Relaxed crystal structures

ThGeTe (P4/nmm), relaxed in r2SCAN:
{"group": "P4/nmm", "origin": 2, "cell": {"a": 4.224, "c": 9.285}, "sites": [["Th", "2c", 0.25, 0.25, 0.2499], ["Ge", "2a", 0.75, 0.25, 0], ["Te", "2c", 0.25, 0.25, 0.6244]]}

PaGeTe (P4/nmm), relaxed in r2SCAN:
{"group": "P4/nmm", "origin": 2, "cell": {"a": 4.184, "c": 8.763}, "sites": [["Pa", "2c", 0.25, 0.25, 0.2481], ["Ge", "2a", 0.75, 0.25, 0], ["Te", "2c", 0.25, 0.25, 0.6311]]}
